Relaxed surfaces of AlSO4F (P-1)

Miller indices refer to the conventional cell with roughly a = 4.9 Å, b = 4.9 Å, c = 6.9 Å, alpha = 109.7°, beta = 108.4°, gamma = 92.6°. A slab's termination, or an adsorbate's site, needn't be the most stable one. Unless it was free, the lattice is the bulk crystal's, which may come from another functional.

A (010) slab (6 Al, 6 F, 24 O and 6 S atoms), relaxed in r2SCAN:
42
Lattice="5.0347 0 0 -1.9618 6.5211 0 0 0 29.1605" pbc="T T F"
O -0.214 3.401 6.813
S -0.42 3.687 8.178
O 3.371 4.483 8.421
O 0.692 4.463 8.793
O -0.551 2.412 8.999
F 2.15 6.518 9.498
Al 2.206 4.715 9.795
Al 3.38 1.515 10.07
F 2.309 2.933 10.23
O 1.9 0.497 10.594
O -1.323 5.022 11.066
O 1.094 5.005 11.326
S -0.145 5.798 11.447
O 4.22 1.579 11.667
O -0.28 6.221 12.856
S 3.963 1.998 13.055
O 2.692 2.741 13.112
O 0.039 2.868 13.449
O 3.922 0.812 13.923
F 1.498 4.796 14.245
Al 1.52 3.027 14.58
Al 0.539 6.287 14.58
F 1.542 1.258 14.915
O -0.882 5.241 15.237
O 3.001 3.185 15.712
O 0.348 3.312 16.049
S -0.923 4.055 16.105
O 1.358 6.353 16.305
O -1.18 4.474 17.493
S 3.185 0.256 17.714
O 1.946 1.049 17.835
O 4.363 1.032 18.094
O 1.139 5.556 18.567
F 0.731 3.121 18.931
Al -0.34 4.539 19.091
Al 0.834 1.339 19.366
F -1.072 6.056 19.663
O 3.59 3.642 20.161
O 2.347 1.591 20.367
O -0.331 1.571 20.74
S 3.46 2.367 20.982
O 3.254 2.653 22.347
